Relaxed surfaces of MgGa2O4 (Pnma)

Miller indices refer to the conventional cell with roughly a = 8.9 Å, b = 3.0 Å, c = 10.2 Å. A slab's termination, or an adsorbate's site, needn't be the most stable one. Unless it was free, the lattice is the bulk crystal's, which may come from another functional.

A (001) slab (16 Ga, 8 Mg and 32 O atoms), relaxed in r2SCAN:
56
Lattice="2.8866 0 0 0 9.0255 0 0 0 33.9192" pbc="T T F"
O 0.722 0.497 7.038
Mg 2.165 1.815 7.204
O 0.722 3.392 7.234
O 0.722 6.025 7.434
Ga 2.165 4.709 7.681
Ga 0.722 7.9 7.845
O 2.165 7.961 9.014
O 2.165 4.444 9.58
O 0.722 1.775 10.149
Ga 0.722 3.728 10.646
Mg 2.165 6.777 10.614
Ga 2.165 0.644 10.7
O 0.722 8.262 11.185
O 0.722 5.664 11.561
O 2.165 3.447 12.103
O 2.165 0.875 12.621
Ga 2.165 5.261 12.927
Ga 0.722 8.497 13.105
Mg 0.722 2.269 13.336
O 2.165 7.224 13.661
O 0.722 4.89 14.096
O 0.722 0.423 14.75
O 2.165 2.717 15.162
Mg 0.722 6.742 15.424
Ga 0.722 3.93 15.77
Ga 2.165 0.808 15.917
O 2.165 5.349 16.244
O 2.165 7.919 16.607
O 0.722 1.107 17.312
O 0.722 3.677 17.675
Ga 0.722 8.218 18.003
Ga 2.165 5.095 18.149
Mg 2.165 2.283 18.495
O 0.722 6.309 18.758
O 2.165 8.603 19.169
O 2.165 4.135 19.823
O 0.722 1.801 20.258
Mg 2.165 6.756 20.583
Ga 2.165 0.529 20.814
Ga 0.722 3.765 20.992
O 0.722 8.15 21.298
O 0.722 5.579 21.816
O 2.165 3.361 22.358
O 2.165 0.764 22.734
Ga 0.722 8.381 23.219
Mg 0.722 2.249 23.305
Ga 2.165 5.298 23.274
O 2.165 7.251 23.771
O 0.722 4.582 24.34
O 0.722 1.065 24.905
Ga 2.165 1.126 26.075
Ga 0.722 4.317 26.238
O 2.165 3.001 26.486
O 2.165 5.634 26.686
Mg 0.722 7.21 26.715
O 2.165 8.529 26.881

A (001) slab (16 Ga, 8 Mg and 32 O atoms), relaxed in r2SCAN with the first 30 atoms held:
56
Lattice="2.8866 0 0 0 9.0255 0 0 0 34.02" pbc="T T F"
O 0.722 4.955 11.629
O 0.722 0.443 12.237
O 2.165 2.718 12.677
Mg 0.722 6.734 12.942
Ga 0.722 3.95 13.274
Ga 2.165 0.803 13.426
O 2.165 5.355 13.772
O 2.165 7.928 14.117
O 0.722 1.097 14.826
O 0.722 3.67 15.171
Ga 0.722 8.223 15.517
Ga 2.165 5.075 15.669
Mg 2.165 2.292 16.001
O 0.722 6.307 16.266
O 2.165 8.583 16.706
O 2.165 4.07 17.314
O 0.722 1.794 17.754
Mg 2.165 6.805 18.019
Ga 2.165 0.562 18.351
Ga 0.722 3.71 18.503
O 0.722 8.183 18.849
O 0.722 5.61 19.194
O 2.165 3.415 19.903
O 2.165 0.842 20.248
Ga 2.165 5.315 20.594
Ga 0.722 8.463 20.746
Mg 0.722 2.221 21.078
O 2.165 7.231 21.343
O 0.722 4.955 21.783
O 0.722 0.443 22.391
O 2.165 4.529 7.354
O 0.722 8.127 7.491
O 0.722 1.726 7.674
Ga 2.165 0.455 7.866
Mg 2.165 6.569 7.866
Ga 0.722 3.581 8.053
O 0.722 6.055 9.272
O 2.165 0.248 9.783
O 2.165 3.387 9.757
Ga 2.165 5.361 10.438
Ga 0.722 8.361 10.673
Mg 0.722 2.508 10.925
O 2.165 7.206 11.389
O 2.165 2.693 22.631
Mg 0.722 7.021 23.095
Ga 0.722 3.848 23.347
Ga 2.165 0.848 23.582
O 2.165 4.761 24.237
O 2.165 7.9 24.263
O 0.722 1.542 24.748
Ga 0.722 8.094 25.967
Mg 2.165 2.056 26.154
Ga 2.165 4.967 26.154
O 0.722 6.239 26.346
O 0.722 3.614 26.529
O 2.165 0.016 26.666

A (100) slab (16 Ga, 8 Mg and 32 O atoms), relaxed in r2SCAN:
56
Lattice="2.8866 0 0 0 10.154 0 0 0 32.442" pbc="T T F"
O 2.165 7.084 7.743
Mg 0.722 8.535 7.753
O 2.165 9.972 7.995
O 0.722 4.425 8.63
Ga 0.722 1.042 8.736
Ga 0.722 6.252 8.819
O 2.165 2.145 9.045
Ga 2.165 3.923 9.763
O 0.722 8.084 9.787
O 2.165 5.868 10.302
O 0.722 0.322 10.55
Ga 2.165 9.086 10.483
O 0.722 3.268 11.221
Mg 2.165 1.711 11.696
Mg 0.722 6.464 11.663
O 2.165 8.302 12.215
O 2.165 5.405 12.875
O 0.722 0.663 13.11
Ga 0.722 4.002 13.119
O 2.165 2.824 13.525
Ga 0.722 8.923 13.469
O 0.722 7.272 14.44
Ga 2.165 1.159 14.49
Ga 2.165 6.077 14.787
O 2.165 9.416 14.817
O 0.722 4.68 15.054
O 0.722 1.753 15.736
Mg 2.165 3.485 16.2
Mg 0.722 8.562 16.242
O 2.165 6.83 16.706
O 2.165 9.757 17.388
O 0.722 4.339 17.625
Ga 0.722 1 17.655
O 2.165 2.195 18.002
Ga 0.722 6.236 17.952
O 0.722 7.901 18.917
Ga 2.165 3.846 18.973
O 2.165 5.74 19.332
Ga 2.165 9.079 19.323
O 0.722 0.328 19.567
O 0.722 3.225 20.227
Mg 0.722 6.788 20.746
Mg 2.165 1.387 20.779
O 2.165 8.345 21.221
O 2.165 5.399 21.892
Ga 0.722 4.009 21.959
O 0.722 0.791 22.14
O 2.165 3.007 22.655
Ga 0.722 9 22.679
O 0.722 7.222 23.397
Ga 2.165 1.174 23.623
Ga 2.165 6.119 23.706
O 2.165 9.502 23.812
O 0.722 4.895 24.447
O 0.722 2.007 24.699
Mg 2.165 3.458 24.689

A (302) slab (32 Ga, 16 Mg and 64 O atoms), relaxed in r2SCAN with the first 46 atoms held:
112
Lattice="2.8866 0 0 0 35.4087 0 0 0 24.4136" pbc="T T F"
O 2.165 6.277 10.284
O 0.722 20.636 10.382
Ga 2.165 1.324 10.713
Mg 0.722 4.515 10.749
O 2.165 34.805 10.687
Ga 2.165 10.052 10.786
Ga 2.165 19.281 10.842
Mg 2.165 22.256 10.811
Ga 0.722 25.131 10.755
Ga 0.722 7.418 11.039
Mg 0.722 30.624 11.015
Ga 0.722 33.598 10.983
Mg 2.165 12.956 11.076
Ga 0.722 16.147 11.112
O 0.722 18.075 11.138
Ga 2.165 27.748 11.07
O 2.165 32.244 11.443
O 0.722 11.194 11.541
O 2.165 24.292 11.671
O 0.722 14.372 11.839
O 2.165 8.563 11.994
O 0.722 26.694 12.037
O 0.722 1.438 12.077
O 2.165 29.37 12.336
O 2.165 4.113 12.376
O 0.722 22.245 12.42
O 2.165 16.435 12.575
O 0.722 6.516 12.743
O 2.165 19.613 12.872
O 0.722 33.972 12.97
Ga 0.722 3.059 13.343
O 2.165 12.733 13.275
Ga 2.165 14.66 13.301
Mg 0.722 17.852 13.338
Mg 2.165 0.184 13.399
Ga 2.165 23.389 13.374
Ga 2.165 32.618 13.43
Mg 0.722 8.552 13.603
Ga 0.722 11.526 13.572
Ga 0.722 20.755 13.628
Ga 2.165 5.676 13.659
Mg 2.165 26.292 13.664
Ga 0.722 29.484 13.701
O 0.722 31.411 13.727
O 2.165 10.172 14.032
O 0.722 24.531 14.13
O 2.494 2.458 7.236
O 2.167 13.029 7.184
O 0.525 31.026 7.302
O 0.715 24.765 7.473
O 0.719 15.676 7.624
O 2.205 7.777 7.66
O 1.967 28.256 7.676
Mg 2.158 26.338 7.838
O 2.164 21.59 7.889
Mg 0.76 9.025 8.01
Ga 0.724 12.06 8.018
Ga 2.162 14.623 8.123
Ga 1.964 31.873 8.147
Ga 1.053 2.743 8.238
O 0.774 4.999 8.292
Ga 2.214 6.092 8.262
O 2.17 10.692 8.288
Ga 2.163 23.626 8.256
Ga 0.721 20.497 8.444
Ga 0.517 29.307 8.351
Mg 0.721 17.314 8.704
O 2.165 18.988 8.655
O 0.874 33.392 8.705
Mg 2.261 34.998 8.686
O 0.799 0.915 9.221
O 0.728 13.235 9.514
O 2.114 30.57 9.487
O 0.722 23.278 9.559
O 2.167 25.922 9.73
O 2.164 16.19 9.803
O 2.024 3.135 9.998
O 0.724 9.054 9.968
O 0.697 28.5 10.142
O 2.14 2.307 14.271
O 2.167 21.754 14.445
O 0.581 27.673 14.415
O 0.72 14.617 14.612
O 0.724 4.884 14.683
O 0.672 0.237 14.926
O 2.166 7.53 14.854
O 2.178 17.573 14.898
O 2.243 29.892 15.192
Mg 2.162 13.494 15.71
Mg 0.819 31.218 15.728
O 2.318 32.824 15.71
O 0.721 11.819 15.759
Ga 2.165 10.31 15.97
Ga 1.962 1.502 16.062
O 0.728 20.116 16.123
O 2.217 25.809 16.122
Ga 0.72 7.183 16.158
Ga 0.771 24.715 16.151
Ga 2.496 28.066 16.175
Ga 0.712 16.183 16.291
Ga 0.522 34.344 16.267
Ga 2.169 18.748 16.394
Mg 2.205 21.783 16.403
O 0.722 9.217 16.525
Mg 0.715 4.471 16.576
O 0.526 2.552 16.738
O 2.156 15.131 16.79
O 0.763 23.031 16.754
O 2.159 6.044 16.94
O 1.97 35.191 17.112
O 0.726 17.779 17.228
O 1.05 28.352 17.177
